Relaxed structures from a DFT study of interstitial O near the interface of amorphous HfO2 on amorphous In3GaZn2O8

They can include metastable forms and reference structures, such as a clean host or a free molecule. Learned potentials proposed many of the starting structures, and made any amorphous part.

A periodic cell (Ga10Hf40In30O161Zn20), relaxed in r2SCAN:
261
Lattice="11 0 0 0 11 0 0 0 26.6804" pbc="T T T"
O 4.343 5.736 0.326
In 1.707 9.242 0.26
O 5.044 0.022 0.505
Ga 0.828 4.08 0.745
O 3.459 8.255 0.708
O 10.488 5.383 0.917
In 9.619 1.836 0.96
Zn 5.042 1.885 1.073
O 0.397 7.773 1.123
O 6.997 5.309 1.429
Zn 6.894 7.399 1.43
O 7.399 9.651 1.468
O 8.842 7.337 1.592
In 9.585 9.387 1.795
In 1.859 0.947 1.944
O 0.566 2.609 1.921
In 4.835 9.501 1.927
O 0.664 10.212 1.885
O 1.928 5.055 1.976
In 3.635 6.506 2.099
Zn 7.196 0.442 2.216
O 3.538 2.163 2.391
Zn 5.901 4.124 2.426
In 8.867 5.248 2.352
Ga 0.715 6.449 2.41
O 9.204 0.402 2.476
O 6.399 2.285 2.507
O 5.356 7.609 2.746
O 9.115 3.183 2.787
O 3.089 10.404 2.901
Zn 3 3.796 3.282
O 2.095 7.347 3.289
O 4.579 5.012 3.454
O 5.744 10.728 3.478
O 10.491 5.913 3.667
In 1.493 9.255 3.687
Zn 4.199 0.858 3.795
O 10.23 9.082 3.895
Zn 7.69 2.434 3.997
In 10.961 3.37 3.998
O 0.614 1.267 4.283
O 7.879 5.578 4.266
In 9.873 0.115 4.523
In 5.752 6.553 4.639
In 9.21 7.356 4.66
O 1.829 3.947 4.773
O 7.257 8.078 4.781
O 7.944 0.693 4.944
In 6.58 9.92 5.223
O 3.41 1.327 5.434
O 3.808 6.886 5.648
O 7.036 3.069 5.741
O 9.787 3.686 5.671
O 1.783 9.3 5.748
Ga 8.063 4.624 5.903
In 1.468 1.094 6.227
In 2.587 5.246 6.209
O 4.681 9.686 6.251
O 6.301 5.524 6.364
O 10.574 0.007 6.537
Ga 3.298 8.445 6.478
O 9.871 7.841 6.566
Ga 4.191 0.386 6.82
Zn 5.457 3.559 6.869
In 7.558 1.324 7.022
Zn 0.246 9.141 6.973
O 7.417 10.224 7.087
O 5.483 1.535 7.366
O 3.797 4.234 7.511
O 0.993 5.492 7.476
O 8.761 5.217 7.57
In 10.582 3.938 7.673
O 2.693 0.29 7.862
O 0.799 2.2 7.943
Ga 9.109 6.99 7.968
O 9.014 2.308 8.104
Zn 6.226 6.093 8.151
O 2.805 8.055 8.213
In 10.276 0.557 8.594
O 7.494 7.509 8.748
O 6.254 4.071 8.775
O 0.497 9.752 8.845
Zn 1.47 6.695 8.956
In 6.944 9.623 8.991
Zn 2.124 1.904 9.337
O 10.406 6.984 9.294
O 7.17 0.783 9.416
Zn 5.331 1.209 9.383
In 2.615 9.768 9.479
In 8.035 3.553 9.604
In 4.276 4.429 9.584
O 9.061 9.91 9.647
O 4.809 10.26 9.592
O 5.242 6.43 9.833
O 3.971 2.397 9.88
O 10.066 4.206 9.86
O 2.628 5.626 10.238
Ga 10.521 8.765 10.238
O 10.246 1.198 10.57
O 2.261 0.422 10.72
O 1.371 8.001 10.678
Ga 9.834 5.913 10.817
In 7.004 7.092 10.984
In 8.348 0.363 11.107
O 8.015 5.273 11.139
In 3.727 7.192 11.107
O 6.641 9.131 11.121
O 1.643 2.947 11.171
O 9.159 7.648 11.35
O 7.736 2.415 11.393
In 10.613 3.001 11.641
Ga 5.1 10.09 11.565
O 3.503 9.124 11.733
Zn 0.696 0.356 11.78
In 3.545 1.896 11.926
O 10.822 9.648 12.043
O 4.05 4.073 12.076
In 2.019 4.776 12.119
O 5.405 0.843 12.184
O 10.877 5.253 12.217
O 8.653 2.806 12.477
O 5.393 6.781 12.529
In 1.413 8.383 12.779
Zn 8.034 4.585 12.995
O 8.102 10.68 13.024
In 9.171 8.786 13.125
O 10.943 1.47 13.16
O 2.58 6.583 13.211
Ga 4.939 5.128 13.264
O 2.693 1.021 13.619
O 5.274 9.854 13.7
O 6.39 4.185 13.801
O 10.774 7.544 13.899
O 1.251 3.943 13.976
O 7.758 7.632 14.034
Zn 5.912 8.037 13.997
Hf 6.403 0.444 14.198
Zn 3.444 10.371 14.35
Hf 0.045 5.64 14.43
O 9.211 4.764 14.494
Zn 9.788 0.797 14.615
Hf 1.235 2.031 14.714
O 2.271 8.794 14.701
O 4.316 5.32 15.017
O 5.249 1.959 15.083
O 0.509 0.003 15.416
O 8.117 0.464 15.376
Hf 3.173 7.02 15.377
O 10.443 2.49 15.621
Zn 8.339 6.716 15.586
O 4.939 7.995 15.684
Hf 5.853 3.925 15.768
O 1.541 5.933 15.887
O 2.504 2.409 16.25
O 5.907 10.798 16.181
O 10.071 6.013 16.332
O 3.16 10.747 16.301
O 7.522 2.837 16.374
O 6.968 5.482 16.401
Hf 9.288 3.907 16.451
Hf 1.395 9.778 16.667
Hf 4.381 1.243 16.843
O 7.678 7.98 17.032
Hf 5.849 8.971 17.21
Hf 7.821 0.944 17.304
O 2.566 7.857 17.321
O 4.702 3.436 17.351
O 10.855 8.341 17.385
O 0.166 4.115 17.615
Hf 0.689 6.467 17.7
O 9.507 10.71 17.657
Hf 2.046 3.341 17.934
O 9.274 2.099 18.248
O 8.643 4.665 18.238
O 5.979 1.302 18.315
Hf 9.075 8.833 18.326
Hf 7.091 6.047 18.363
O 5.346 7.416 18.438
O 4.526 9.925 18.537
O 7.259 10.05 18.529
O 1.324 10.696 18.479
O 3.397 1.905 18.682
O 2.221 5.2 18.747
O 0.927 2.148 19.143
Hf 10.51 0.581 19.232
Hf 5.265 3.02 19.443
Hf 10.07 3.692 19.444
O 6.003 4.843 19.374
Hf 3.62 8.167 19.352
O 10.7 5.885 19.518
O 8.374 7.215 19.488
O 1.491 7.728 19.735
O 10.035 9.508 19.995
Hf 5.939 10.73 20.044
Hf 2.53 0.684 20.084
O 6.849 2.449 20.51
O 4.543 1.057 20.732
O 9.846 1.952 20.713
Hf 1.543 5.792 20.656
O 3.639 6.619 20.671
O 2.743 9.709 20.727
O 8.739 4.514 20.751
O 5.129 9.074 20.93
O 0.665 0.192 21.01
O 0.509 4.004 21.048
O 4.295 3.705 21.135
Hf 9.309 6.364 21.144
Hf 0.722 9.089 21.192
O 7.374 10.696 21.392
O 2.318 1.935 21.715
O 0.112 6.993 21.894
Hf 7.504 3.492 22
Hf 0.34 2.151 22.08
O 8.037 7.625 22.092
Hf 4.41 5.503 22.21
O 6.422 5.21 22.386
O 2.275 5.649 22.546
Hf 4.162 2.161 22.648
Hf 3.925 9.139 22.582
Hf 8.217 9.538 22.666
O 1.976 8.57 22.82
O 10.23 9.415 22.797
O 4.194 0.041 23.111
O 8.866 5.381 23.095
O 6.197 2.369 23.259
O 8.9 2.618 23.289
O 4.82 7.37 23.279
O 4.043 4.063 23.621
O 0.612 0.676 23.726
O 0.442 3.256 23.817
Hf 7.261 6.595 23.801
Hf 1.351 6.878 23.829
O 7.277 8.655 24.266
O 8.616 10.925 24.265
Hf 9.729 4.208 24.546
O 3.219 1.849 24.561
Hf 7.523 1.712 24.687
Hf 10.511 10.256 24.693
O 3.753 9.2 24.849
O 6.133 0.191 24.921
O 10.933 5.912 24.913
O 5.76 5.791 24.998
O 2.801 6.304 25.055
O 0.582 8.507 25.236
Hf 4.123 0.122 25.251
Hf 1.175 1.9 25.268
O 8.056 3.509 25.508
O 8.394 6.269 25.502
Hf 3.863 4.31 25.593
Hf 4.486 7.378 25.58
Hf 7.281 9.887 26.068
O 10.835 0.579 26.202
O 10.604 3.125 26.201
O 9.287 9.148 26.22
O 5.305 3.149 26.346
O 2.174 3.505 26.294
Zn 6.771 4.699 26.301
Hf 10.021 7.108 26.36
O 2.371 0.302 26.494
O 6.032 8.294 26.556
O 7.916 0.964 26.657

A periodic cell (Ga10Hf40In30O161Zn20), relaxed in r2SCAN:
261
Lattice="11 0 0 0 11 0 0 0 26.6804" pbc="T T T"
O 4.344 5.739 0.329
In 1.719 9.248 0.263
O 5.059 0.013 0.51
Ga 0.832 4.086 0.742
O 3.469 8.259 0.719
O 10.495 5.391 0.908
In 9.616 1.839 0.952
Zn 5.05 1.88 1.08
O 0.4 7.78 1.125
O 6.993 5.303 1.421
Zn 6.894 7.389 1.419
O 7.402 9.656 1.473
O 8.843 7.342 1.576
In 9.593 9.392 1.787
O 0.571 2.616 1.914
O 0.677 10.214 1.888
In 1.861 0.954 1.976
O 1.931 5.06 1.973
In 4.85 9.507 1.95
In 3.642 6.509 2.105
Zn 7.2 0.428 2.257
In 8.869 5.262 2.333
O 3.551 2.159 2.406
Zn 5.91 4.126 2.449
Ga 0.717 6.453 2.409
O 9.212 0.408 2.474
O 6.409 2.282 2.499
O 5.372 7.61 2.75
O 9.122 3.196 2.752
O 3.106 10.407 2.916
Zn 3.008 3.798 3.281
O 2.097 7.343 3.295
O 4.58 5.02 3.459
O 5.763 10.718 3.521
O 10.486 5.919 3.663
In 1.506 9.253 3.686
Zn 4.218 0.856 3.819
O 10.236 9.084 3.878
Zn 7.725 2.441 3.964
In 10.966 3.375 3.98
O 0.65 1.262 4.246
O 7.86 5.619 4.225
In 9.901 0.118 4.512
In 5.746 6.584 4.652
In 9.213 7.37 4.661
O 1.826 3.951 4.763
O 7.967 0.701 4.936
O 7.261 8.1 4.858
In 6.614 9.949 5.3
O 3.451 1.348 5.463
O 9.745 3.647 5.624
O 3.806 6.923 5.638
O 7.004 3.1 5.67
O 1.815 9.333 5.74
Ga 8.046 4.654 5.847
In 1.49 1.126 6.205
In 2.571 5.28 6.182
O 4.711 9.719 6.289
O 6.287 5.524 6.357
O 10.603 0.029 6.514
O 9.87 7.934 6.542
Ga 3.324 8.478 6.485
Zn 5.457 3.591 6.85
Ga 4.22 0.416 6.87
In 7.574 1.434 6.959
Zn 0.285 9.17 6.961
O 7.44 10.354 7.183
O 5.515 1.568 7.417
O 8.785 5.32 7.433
O 0.969 5.532 7.431
O 3.79 4.254 7.46
In 10.537 3.975 7.646
O 2.693 0.294 7.87
O 0.793 2.244 7.876
Ga 9.116 7.055 7.93
O 9.028 2.333 8.073
Zn 6.342 6.068 8.168
O 2.796 8.086 8.209
In 10.233 0.564 8.565
O 7.511 7.564 8.748
O 6.303 4.083 8.785
O 0.453 9.758 8.843
Zn 1.435 6.714 8.93
In 7.013 9.688 9.075
Zn 2.106 1.918 9.249
O 10.386 7.024 9.273
Zn 5.338 1.258 9.438
In 4.281 4.462 9.513
In 2.582 9.776 9.479
O 4.91 10.264 9.543
O 7.238 1.158 9.668
In 7.981 3.349 9.744
O 9.02 10.02 9.747
O 3.908 2.455 9.819
O 10.013 4.247 9.771
O 5.251 6.445 9.812
O 2.617 5.627 10.181
Ga 10.484 8.786 10.239
O 10.338 1.196 10.514
O 2.252 0.453 10.691
O 1.373 7.993 10.65
Ga 9.767 5.896 10.762
In 6.991 7.082 10.999
O 1.591 3.025 11.105
O 7.966 5.264 11.146
In 3.711 7.176 11.059
O 6.687 9.145 11.201
In 8.408 0.57 11.308
O 9.148 7.646 11.33
Ga 5.093 10.009 11.518
In 10.575 3.032 11.569
O 3.487 9.121 11.649
O 5.182 0.912 11.721
Zn 0.678 0.364 11.769
O 8.503 2.728 11.754
In 3.34 2.017 11.87
O 10.852 9.637 12.026
O 4.014 4.11 12.082
In 1.981 4.835 12.077
O 10.838 5.248 12.169
O 6.372 1.264 12.462
O 5.367 6.814 12.524
In 1.407 8.369 12.754
Zn 8.017 4.221 12.896
O 10.881 1.519 13.123
In 9.196 8.744 13.117
O 2.594 6.595 13.169
O 8.377 10.704 13.201
Ga 4.942 5.15 13.26
O 2.659 1.053 13.585
O 5.285 10.014 13.58
O 6.374 4.176 13.81
O 1.23 3.938 13.944
O 10.773 7.509 13.872
Zn 5.875 8.136 13.938
O 7.716 7.713 14.068
Zn 3.429 10.419 14.33
Hf 6.515 0.448 14.384
O 9.183 4.616 14.407
Hf 10.98 5.591 14.377
Zn 9.796 0.629 14.585
Hf 1.174 2.038 14.699
O 2.292 8.805 14.65
O 4.308 5.327 15.015
O 5.244 1.929 15.138
Hf 3.153 7.027 15.349
O 0.5 10.946 15.378
O 8.165 0.389 15.543
O 10.41 2.423 15.633
Zn 8.271 6.703 15.556
O 4.922 8.038 15.633
Hf 5.813 3.913 15.772
O 1.498 5.942 15.822
O 2.466 2.385 16.237
O 5.844 10.753 16.231
O 10.008 5.962 16.252
O 3.13 10.737 16.287
O 7.491 2.802 16.379
Hf 9.263 3.865 16.417
O 6.95 5.455 16.397
Hf 1.388 9.755 16.673
Hf 4.353 1.214 16.871
O 7.667 7.945 17.06
Hf 5.838 8.927 17.214
O 2.528 7.851 17.279
Hf 7.83 0.946 17.416
O 4.651 3.432 17.361
O 10.822 8.302 17.378
O 0.164 4.117 17.581
Hf 0.658 6.423 17.646
O 9.516 10.697 17.728
Hf 2.054 3.332 17.919
O 8.647 4.655 18.214
O 5.955 1.288 18.343
O 9.277 2.103 18.272
Hf 7.101 6.021 18.359
O 5.31 7.383 18.421
Hf 9.069 8.814 18.351
O 4.508 9.905 18.542
O 7.246 10.033 18.542
O 1.323 10.681 18.484
O 3.382 1.887 18.691
O 2.202 5.208 18.713
O 0.921 2.153 19.135
Hf 10.526 0.576 19.261
Hf 10.083 3.699 19.435
O 5.998 4.829 19.365
Hf 3.613 8.156 19.367
Hf 5.254 3.013 19.456
O 10.697 5.886 19.502
O 8.359 7.197 19.502
O 1.506 7.736 19.746
O 10.036 9.474 20.025
Hf 2.529 0.677 20.104
Hf 5.916 10.701 20.053
O 6.851 2.454 20.509
Hf 1.546 5.795 20.639
O 4.54 1.047 20.743
O 9.852 1.958 20.723
O 8.738 4.513 20.732
O 3.64 6.589 20.66
O 2.744 9.711 20.747
O 5.112 9.04 20.928
O 0.664 0.188 21.024
O 0.512 4.01 21.043
O 4.291 3.697 21.142
Hf 9.312 6.358 21.147
Hf 0.724 9.078 21.205
O 7.358 10.678 21.393
O 2.317 1.935 21.724
O 0.118 6.988 21.888
Hf 7.513 3.495 21.999
Hf 0.339 2.161 22.093
O 8.044 7.619 22.098
Hf 4.409 5.499 22.216
O 6.422 5.208 22.385
O 2.273 5.645 22.538
Hf 3.922 9.136 22.598
Hf 4.165 2.157 22.659
Hf 8.223 9.533 22.668
O 1.979 8.565 22.835
O 10.237 9.405 22.809
O 4.197 0.038 23.119
O 8.865 5.369 23.085
O 6.203 2.369 23.254
O 8.911 2.617 23.287
O 4.816 7.367 23.283
O 4.044 4.059 23.625
O 0.612 0.681 23.732
O 0.449 3.264 23.822
Hf 7.263 6.594 23.804
Hf 1.357 6.867 23.828
O 7.278 8.656 24.264
O 8.622 10.926 24.257
Hf 9.73 4.21 24.549
O 3.222 1.846 24.565
Hf 7.53 1.709 24.681
Hf 10.513 10.256 24.699
O 6.135 0.194 24.92
O 10.936 5.912 24.91
O 3.755 9.2 24.859
O 5.763 5.79 25.001
O 2.806 6.3 25.055
O 0.586 8.506 25.243
Hf 4.127 0.122 25.262
Hf 1.179 1.898 25.277
O 8.055 3.509 25.503
O 8.406 6.267 25.491
Hf 3.863 4.311 25.597
Hf 4.49 7.377 25.59
Hf 7.28 9.894 26.074
O 10.841 0.576 26.208
O 10.604 3.126 26.199
O 9.288 9.154 26.218
O 5.299 3.143 26.347
O 2.175 3.508 26.293
Zn 6.761 4.682 26.302
Hf 10.029 7.115 26.355
O 2.379 0.309 26.504
O 7.925 0.962 26.644
O 6.041 8.291 26.553

A periodic cell (Ga10Hf40In30O161Zn20), relaxed in r2SCAN:
261
Lattice="11 0 0 0 11 0 0 0 26.6804" pbc="T T T"
O 4.346 5.738 0.33
In 1.718 9.245 0.265
O 5.057 0.013 0.512
Ga 0.831 4.085 0.741
O 3.472 8.261 0.721
O 10.493 5.388 0.908
In 9.614 1.838 0.956
Zn 5.059 1.879 1.089
O 0.402 7.777 1.123
O 6.996 5.299 1.425
Zn 6.894 7.385 1.42
O 7.4 9.662 1.476
O 8.842 7.343 1.57
In 9.594 9.391 1.79
O 0.576 2.613 1.913
O 0.68 10.211 1.889
In 1.865 0.95 1.979
O 1.934 5.064 1.963
In 4.852 9.512 1.957
In 3.644 6.511 2.107
Zn 7.202 0.425 2.282
In 8.873 5.262 2.34
O 3.556 2.153 2.414
Ga 0.72 6.453 2.409
O 9.212 0.407 2.479
O 6.417 2.284 2.508
Zn 5.919 4.129 2.47
O 5.374 7.613 2.748
O 9.127 3.194 2.754
O 3.107 10.407 2.928
Zn 3.014 3.799 3.271
O 2.098 7.342 3.3
O 4.581 5.028 3.467
O 5.759 10.718 3.535
O 10.486 5.933 3.662
In 1.505 9.252 3.695
Zn 4.213 0.855 3.84
O 10.24 9.086 3.881
Zn 7.732 2.449 3.979
In 10.975 3.365 3.982
O 7.862 5.628 4.225
O 0.655 1.252 4.252
In 9.897 0.118 4.519
O 1.829 3.974 4.743
In 5.75 6.601 4.656
In 9.215 7.376 4.669
O 7.266 8.116 4.852
O 7.967 0.708 4.951
In 6.614 9.958 5.318
O 3.457 1.351 5.488
O 9.751 3.664 5.614
O 3.811 6.969 5.638
O 7.012 3.11 5.682
O 1.819 9.363 5.752
Ga 8.054 4.664 5.851
In 1.498 1.075 6.211
In 2.572 5.313 6.151
O 4.728 9.749 6.341
O 6.305 5.545 6.356
O 10.596 0.017 6.519
O 9.878 7.938 6.549
Ga 3.333 8.516 6.508
Ga 4.235 0.454 6.915
Zn 5.462 3.612 6.859
In 7.573 1.44 6.988
Zn 0.29 9.17 6.984
O 7.442 10.355 7.197
O 5.523 1.609 7.445
O 3.813 4.335 7.437
O 8.8 5.325 7.439
O 0.974 5.545 7.414
In 10.548 3.982 7.637
O 2.703 0.276 7.894
O 0.788 2.234 7.854
Ga 9.124 7.059 7.939
O 9.052 2.361 8.057
Zn 6.329 6.082 8.166
O 2.814 8.121 8.236
In 10.231 0.574 8.562
O 7.516 7.566 8.748
O 6.295 4.101 8.802
Zn 1.446 6.74 8.907
O 0.464 9.773 8.858
In 7.016 9.708 9.095
Zn 2.066 1.925 9.247
O 10.414 7.03 9.273
Zn 5.389 1.403 9.513
In 4.248 4.506 9.505
In 2.604 9.798 9.532
O 7.306 1.156 9.595
O 3.835 2.509 9.736
In 7.979 3.349 9.743
O 4.977 10.422 9.69
O 10.017 4.243 9.783
O 5.228 6.469 9.805
O 9.031 10.013 9.751
O 2.582 5.682 10.179
Ga 10.497 8.793 10.25
O 10.344 1.199 10.515
O 2.247 0.48 10.709
O 1.383 8.052 10.692
Ga 9.778 5.895 10.759
In 6.985 7.037 10.98
O 1.568 3.024 11.136
In 3.704 7.2 11.094
O 7.979 5.243 11.154
O 6.725 9.069 11.198
In 8.419 0.546 11.281
O 9.168 7.632 11.325
In 10.546 3.025 11.585
O 3.551 9.17 11.639
Ga 5.204 10.026 11.587
O 5.479 1.893 11.68
Zn 0.679 0.371 11.783
In 3.365 2.032 11.834
O 8.452 2.683 11.769
O 3.976 4.188 12.024
In 1.954 4.852 12.063
O 10.816 9.658 12.056
O 6.128 0.696 12.184
O 10.82 5.243 12.184
O 5.365 6.796 12.529
In 1.365 8.38 12.791
Zn 8.02 4.21 12.897
O 10.859 1.514 13.136
In 9.153 8.739 13.102
Ga 4.937 5.123 13.24
O 2.565 6.613 13.184
O 8.3 10.699 13.181
O 2.678 1.05 13.561
O 5.243 9.929 13.647
O 6.37 4.155 13.794
O 1.228 3.939 13.949
O 10.738 7.507 13.887
Zn 5.859 8.065 13.973
O 7.709 7.698 14.087
Zn 3.401 10.404 14.332
Hf 6.492 0.406 14.366
O 9.185 4.593 14.412
Hf 10.973 5.587 14.383
Zn 9.796 0.639 14.607
Hf 1.188 2.039 14.68
O 2.269 8.796 14.678
O 4.303 5.306 14.998
O 5.27 1.906 15.084
Hf 3.142 7.001 15.346
O 0.504 10.936 15.368
O 8.151 0.387 15.523
O 10.432 2.411 15.645
Zn 8.285 6.7 15.57
O 4.908 7.995 15.666
Hf 5.829 3.911 15.758
O 1.493 5.924 15.833
O 2.477 2.382 16.223
O 5.854 10.734 16.206
O 10.006 5.948 16.259
O 3.129 10.737 16.291
O 7.496 2.796 16.376
Hf 9.273 3.849 16.422
O 6.942 5.454 16.394
Hf 1.384 9.744 16.669
Hf 4.358 1.214 16.849
O 7.664 7.934 17.066
Hf 5.834 8.911 17.221
O 4.671 3.403 17.335
O 2.52 7.834 17.288
Hf 7.829 0.937 17.406
O 10.817 8.293 17.379
O 0.159 4.107 17.588
Hf 0.661 6.421 17.658
O 9.513 10.688 17.717
Hf 2.042 3.319 17.91
O 8.643 4.644 18.212
O 5.953 1.272 18.326
O 9.275 2.092 18.268
Hf 7.1 6.01 18.361
O 5.315 7.373 18.435
Hf 9.065 8.806 18.352
O 4.509 9.891 18.537
O 7.246 10.027 18.539
O 1.318 10.672 18.482
O 3.381 1.876 18.674
O 2.204 5.187 18.718
O 0.92 2.142 19.133
Hf 10.522 0.565 19.258
Hf 5.251 2.998 19.448
Hf 10.077 3.689 19.439
O 5.99 4.813 19.353
Hf 3.608 8.145 19.367
O 10.696 5.873 19.505
O 8.36 7.188 19.503
O 1.5 7.721 19.744
O 10.032 9.47 20.023
Hf 2.526 0.669 20.095
Hf 5.915 10.692 20.051
O 6.849 2.44 20.499
Hf 1.544 5.781 20.644
O 4.536 1.039 20.733
O 9.849 1.947 20.72
O 8.73 4.505 20.731
O 3.636 6.579 20.661
O 2.741 9.701 20.741
O 5.111 9.035 20.928
O 0.663 0.179 21.021
O 0.506 3.999 21.044
O 4.295 3.688 21.14
Hf 9.31 6.349 21.151
Hf 0.722 9.07 21.205
O 7.356 10.67 21.39
O 2.315 1.927 21.716
O 0.117 6.98 21.889
Hf 7.505 3.484 21.994
Hf 0.337 2.149 22.093
O 8.043 7.614 22.097
Hf 4.408 5.491 22.218
O 6.422 5.2 22.383
O 2.271 5.636 22.541
Hf 3.922 9.13 22.599
Hf 4.161 2.15 22.657
Hf 8.223 9.528 22.668
O 1.979 8.558 22.832
O 10.237 9.399 22.808
O 4.198 0.032 23.116
O 8.865 5.366 23.083
O 6.199 2.359 23.248
O 8.906 2.613 23.282
O 4.817 7.36 23.281
O 4.044 4.052 23.626
O 0.611 0.675 23.731
O 0.445 3.255 23.82
Hf 7.262 6.589 23.804
Hf 1.357 6.862 23.831
O 7.279 8.652 24.264
O 8.622 10.922 24.253
Hf 9.728 4.206 24.547
O 3.218 1.838 24.561
Hf 7.53 1.704 24.679
Hf 10.512 10.251 24.699
O 6.135 0.19 24.921
O 10.936 5.906 24.91
O 3.756 9.196 24.858
O 5.763 5.785 25.001
O 2.808 6.298 25.055
O 0.586 8.501 25.241
Hf 4.127 0.119 25.263
Hf 1.177 1.893 25.277
O 8.05 3.506 25.497
O 8.407 6.263 25.489
Hf 3.864 4.309 25.598
Hf 4.492 7.375 25.593
Hf 7.28 9.893 26.078
O 10.84 0.572 26.207
O 10.602 3.123 26.2
O 9.288 9.153 26.219
O 5.296 3.138 26.347
O 2.174 3.505 26.289
Zn 6.76 4.676 26.307
Hf 10.028 7.112 26.357
O 2.379 0.305 26.504
O 7.928 0.961 26.639
O 6.045 8.287 26.552
